Relaxed structures from a DFT study of these cases:
- Fe (Im-3m)
- pseudomorphic Fe on Pd(111)

They can include metastable forms and reference structures, such as a clean host or a free molecule. Learned potentials proposed many of the starting structures, and made any amorphous part.

Whole layers (FePd8, net moment 6.5 μB), relaxed in r2SCAN+rVV10 with the first 2 atoms held:
9
Lattice="2.7509 0 0 1.3755 2.3824 0 0 0 37.7" pbc="T T F"
Pd 1.375 0.794 2
Pd 2.751 1.588 4.246
Pd 0 0 6.487
Pd 1.376 0.794 8.736
Pd 2.752 1.588 10.985
Pd 1.376 2.382 13.237
Pd 1.377 0.793 15.502
Pd 2.752 1.587 17.815
Fe 1.377 2.381 19.834

Whole layers (FePd8, net moment 6.5 μB), relaxed in r2SCAN+rVV10 with the first 2 atoms held:
9
Lattice="2.7509 0 0 1.3755 2.3824 0 0 0 37.7" pbc="T T F"
Pd 1.375 0.794 2
Pd 2.751 1.588 4.246
Pd 0.001 0.001 6.487
Pd 1.377 0.796 8.736
Pd 2.753 1.591 10.986
Pd 0.002 0.004 13.239
Pd 1.379 0.799 15.503
Pd 2.755 1.595 17.809
Fe 1.379 0.801 19.828

Whole layers (FePd8, net moment 3 μB), relaxed in PBEsol with the first 2 atoms held:
9
Lattice="2.7403 0 0 1.3701 2.3732 0 0 0 37.5545" pbc="T T F"
Pd 1.37 0.791 1.992
Pd 2.74 1.582 4.23
Pd 0 0 6.46
Pd 1.37 0.791 8.694
Pd 2.741 1.582 10.928
Pd 0 0 13.168
Pd 1.37 0.791 15.419
Pd 2.741 1.582 17.709
Fe 0 0 19.722

Whole layers (FePd8, net moment 2.7 μB), relaxed in rev-vdW-DF2 with the first 2 atoms held:
9
Lattice="2.769 0 0 1.3845 2.3981 0 0 0 37.9481" pbc="T T F"
Pd 1.385 0.799 2.013
Pd 2.769 1.599 4.274
Pd 0 0 6.528
Pd 1.385 0.799 8.785
Pd 2.769 1.598 11.044
Pd 1.385 2.398 13.308
Pd 1.385 0.799 15.584
Pd 2.77 1.598 17.9
Fe 1.385 2.398 19.929

Whole layers (FePd8, net moment 5.5 μB), relaxed in RPBE with the first 2 atoms held:
9
Lattice="2.8144 0 0 1.4072 2.4373 0 0 0 38.5694" pbc="T T F"
Pd 1.407 0.812 2.046
Pd 2.814 1.625 4.344
Pd 1.408 2.437 6.633
Pd 1.408 0.812 8.931
Pd 2.815 1.624 11.228
Pd 1.408 2.437 13.529
Pd 1.409 0.812 15.844
Pd 2.816 1.624 18.206
Fe 1.409 2.436 20.256

Whole layers (Fe2Pd8, net moment 9.3 μB), relaxed in r2SCAN+rVV10 with the first 2 atoms held:
10
Lattice="2.7509 0 0 1.3755 2.3824 0 0 0 37.7" pbc="T T F"
Pd 1.375 0.794 2
Pd 2.751 1.588 4.246
Pd 1.375 2.382 6.486
Pd 1.375 0.793 8.735
Pd 2.75 1.587 10.985
Pd 1.375 2.382 13.237
Pd 1.373 0.792 15.503
Pd 2.743 1.583 17.805
Fe 4.116 2.375 19.867
Fe 2.844 1.646 21.744

Whole layers (Fe2Pd8, net moment 6.2 μB), relaxed in PBEsol with the first 2 atoms held:
10
Lattice="2.7403 0 0 1.3701 2.3732 0 0 0 37.5545" pbc="T T F"
Pd 1.37 0.791 1.992
Pd 2.74 1.582 4.23
Pd 2.74 0 6.46
Pd 1.369 0.791 8.695
Pd 2.739 1.582 10.93
Pd 4.109 2.373 13.17
Pd 1.368 0.791 15.419
Pd 2.737 1.582 17.699
Fe 4.108 2.373 19.747
Fe 1.369 0.791 21.523

Whole layers (Fe2Pd8, net moment 6 μB), relaxed in PBEsol with the first 2 atoms held:
10
Lattice="2.7403 0 0 1.3701 2.3732 0 0 0 37.5545" pbc="T T F"
Pd 1.37 0.791 1.992
Pd 2.74 1.582 4.23
Pd 0.001 0.001 6.46
Pd 1.372 0.793 8.694
Pd 2.742 1.585 10.928
Pd 0.003 0.005 13.167
Pd 1.376 0.798 15.416
Pd 2.754 1.595 17.698
Fe 0.008 0.011 19.753
Fe 2.002 1.162 21.629

Whole layers (Fe2Pd8, net moment 6.8 μB), relaxed in rev-vdW-DF2 with the first 2 atoms held:
10
Lattice="2.769 0 0 1.3845 2.3981 0 0 0 37.9481" pbc="T T F"
Pd 1.385 0.799 2.013
Pd 2.769 1.599 4.274
Pd 0 0 6.527
Pd 1.385 0.799 8.785
Pd 2.769 1.598 11.043
Pd 1.384 2.398 13.306
Pd 1.384 0.799 15.578
Pd 2.769 1.598 17.884
Fe 1.384 2.398 19.948
Fe 1.385 0.799 21.731

Whole layers (Fe2Pd8, net moment 6.7 μB), relaxed in rev-vdW-DF2 with the first 2 atoms held:
10
Lattice="2.769 0 0 1.3845 2.3981 0 0 0 37.9481" pbc="T T F"
Pd 1.385 0.799 2.013
Pd 2.769 1.599 4.274
Pd 4.152 2.397 6.527
Pd 1.382 0.798 8.785
Pd 2.765 1.597 11.043
Pd 4.148 2.395 13.306
Pd 1.381 0.797 15.58
Pd 2.773 1.601 17.887
Fe 4.151 2.396 19.959
Fe 2.009 1.159 21.849

Whole layers (Fe2Pd8, net moment 8.2 μB), relaxed in RPBE with the first 2 atoms held:
10
Lattice="2.8144 0 0 1.4072 2.4373 0 0 0 38.5694" pbc="T T F"
Pd 1.407 0.812 2.046
Pd 2.814 1.625 4.344
Pd 1.407 2.437 6.634
Pd 1.407 0.812 8.933
Pd 2.815 1.625 11.232
Pd 0.001 0 13.534
Pd 1.408 0.812 15.848
Pd 2.815 1.625 18.198
Fe 0.001 0 20.29
Fe 1.408 0.812 22.116

Whole layers (Fe2Pd8, net moment 9.3 μB), relaxed in r2SCAN+rVV10 with the first 2 atoms held:
10
Lattice="2.7509 0 0 1.3755 2.3824 0 0 0 37.7" pbc="T T F"
Pd 1.375 0.794 2
Pd 2.751 1.588 4.246
Pd 0 0 6.486
Pd 1.375 0.794 8.735
Pd 2.75 1.589 10.985
Pd 2.75 0.001 13.237
Pd 1.375 0.795 15.503
Pd 2.75 1.589 17.803
Fe 2.75 0.001 19.841
Fe 1.373 0.795 21.72

Whole layers (Fe3Pd8, net moment 12.2 μB), relaxed in r2SCAN+rVV10 with the first 2 atoms held:
11
Lattice="2.7509 0 0 1.3755 2.3824 0 0 0 37.7" pbc="T T F"
Pd 1.375 0.794 2
Pd 2.751 1.588 4.246
Pd 2.75 0 6.487
Pd 1.374 0.794 8.736
Pd 2.748 1.588 10.985
Pd 4.123 2.382 13.237
Pd 1.371 0.793 15.5
Pd 2.748 1.588 17.806
Fe 4.121 2.381 19.839
Fe 1.378 0.798 21.771
Fe 2.747 1.589 23.653

Whole layers (Fe3Pd8, net moment 8.3 μB), relaxed in PBEsol with the first 2 atoms held:
11
Lattice="2.7403 0 0 1.3701 2.3732 0 0 0 37.5545" pbc="T T F"
Pd 1.37 0.791 1.992
Pd 2.74 1.582 4.23
Pd 0 0 6.46
Pd 1.37 0.791 8.693
Pd 2.74 1.582 10.928
Pd 0 0 13.169
Pd 1.37 0.791 15.42
Pd 2.74 1.582 17.704
Fe 0 0 19.733
Fe 1.37 0.791 21.638
Fe 2.74 1.582 23.46

Whole layers (Fe3Pd8, net moment 8 μB), relaxed in rev-vdW-DF2 with the first 2 atoms held:
11
Lattice="2.769 0 0 1.3845 2.3981 0 0 0 37.9481" pbc="T T F"
Pd 1.385 0.799 2.013
Pd 2.769 1.599 4.274
Pd 0 0 6.527
Pd 1.384 0.799 8.784
Pd 2.769 1.598 11.043
Pd 4.153 2.398 13.307
Pd 1.384 0.799 15.582
Pd 2.768 1.598 17.892
Fe 4.153 2.398 19.936
Fe 1.383 0.799 21.851
Fe 2.768 1.598 23.687

Whole layers (Fe3Pd8, net moment 11.1 μB), relaxed in RPBE with the first 2 atoms held:
11
Lattice="2.8144 0 0 1.4072 2.4373 0 0 0 38.5694" pbc="T T F"
Pd 1.407 0.812 2.046
Pd 2.814 1.625 4.344
Pd 0 0 6.633
Pd 1.407 0.812 8.931
Pd 2.814 1.625 11.229
Pd 2.814 0 13.531
Pd 1.407 0.812 15.845
Pd 2.813 1.625 18.202
Fe 4.221 2.437 20.273
Fe 1.406 0.812 22.234
Fe 2.813 1.624 24.111

Whole layers (FePd8, net moment 6.5 μB), relaxed in r2SCAN+rVV10 with the first 2 atoms held:
9
Lattice="2.7509 0 0 1.3755 2.3824 0 0 0 37.7" pbc="T T F"
Pd 1.375 0.794 2
Pd 2.751 1.588 4.246
Pd 0 0 6.485
Pd 1.376 0.794 8.732
Pd 2.751 1.588 10.983
Pd 0 0 13.248
Pd 1.376 0.794 15.548
Fe 2.751 1.588 17.609
Pd 0 0 19.656

Whole layers (FePd8, net moment 6.5 μB), relaxed in r2SCAN+rVV10 with the first 2 atoms held:
9
Lattice="2.7509 0 0 1.3755 2.3824 0 0 0 37.7" pbc="T T F"
Pd 1.375 0.794 2
Pd 2.751 1.588 4.246
Pd 0 0 6.485
Pd 1.376 0.794 8.733
Pd 2.752 1.589 10.983
Pd 0.001 0.001 13.248
Pd 1.377 0.795 15.551
Fe 2.752 1.589 17.613
Pd 1.377 0.796 19.665

Whole layers (FePd8, net moment 3.7 μB), relaxed in PBEsol with the first 2 atoms held:
9
Lattice="2.7403 0 0 1.3701 2.3732 0 0 0 37.5545" pbc="T T F"
Pd 1.37 0.791 1.992
Pd 2.74 1.582 4.23
Pd 0 0 6.459
Pd 1.37 0.791 8.693
Pd 2.741 1.582 10.93
Pd 0 0 13.182
Pd 1.371 0.791 15.466
Fe 2.741 1.583 17.512
Pd 1.371 0.791 19.545

Whole layers (FePd8, net moment 3.4 μB), relaxed in rev-vdW-DF2 with the first 2 atoms held:
9
Lattice="2.769 0 0 1.3845 2.3981 0 0 0 37.9481" pbc="T T F"
Pd 1.385 0.799 2.013
Pd 2.769 1.599 4.274
Pd 1.384 2.398 6.526
Pd 1.384 0.799 8.783
Pd 2.769 1.598 11.044
Pd 1.384 2.397 13.32
Pd 1.384 0.799 15.628
Fe 2.768 1.598 17.689
Pd 1.384 0.798 19.738

Whole layers (FePd8, net moment 5.7 μB), relaxed in RPBE with the first 2 atoms held:
9
Lattice="2.8144 0 0 1.4072 2.4373 0 0 0 38.5694" pbc="T T F"
Pd 1.407 0.812 2.046
Pd 2.814 1.625 4.344
Pd 1.407 2.437 6.631
Pd 1.407 0.812 8.928
Pd 2.813 1.624 11.227
Pd 1.406 2.436 13.542
Pd 1.406 0.811 15.895
Fe 2.813 1.623 17.987
Pd 1.406 0.81 20.067
